Relaxed surfaces of AsSi3Hf4Te4 (P21/m)

Miller indices refer to the conventional cell with roughly a = 14.8 Å, b = 3.7 Å, c = 10.3 Å, beta = 90.1°. A slab's termination, or an adsorbate's site, needn't be the most stable one. Unless it was free, the lattice is the bulk crystal's, which may come from another functional.

A (001) slab (2 As, 8 Hf, 6 Si and 8 Te atoms), relaxed in r2SCAN:
24
Lattice="3.6818 0 0 0 14.7928 0 0 0 21.9908" pbc="T T F"
Te 2.761 6.502 7.507
Te 2.761 10.193 7.489
Te 2.761 2.799 7.568
Te 2.761 13.932 7.591
Hf 0.92 4.703 8.924
Hf 0.92 8.341 8.897
Hf 0.92 11.989 8.896
Hf 0.92 1.009 8.998
As 2.761 1.153 11.026
Si 0.92 3 11.026
Si 2.761 4.767 11.005
Si 0.92 6.545 11.008
Si 2.761 8.355 10.982
Si 0.92 10.133 10.986
Si 2.761 11.899 10.964
As 0.92 13.746 10.964
Hf 2.761 13.89 12.993
Hf 2.761 2.911 13.094
Hf 2.761 6.559 13.094
Hf 2.761 10.196 13.066
Te 0.92 0.967 14.399
Te 0.92 12.101 14.423
Te 0.92 4.707 14.502
Te 0.92 8.397 14.484
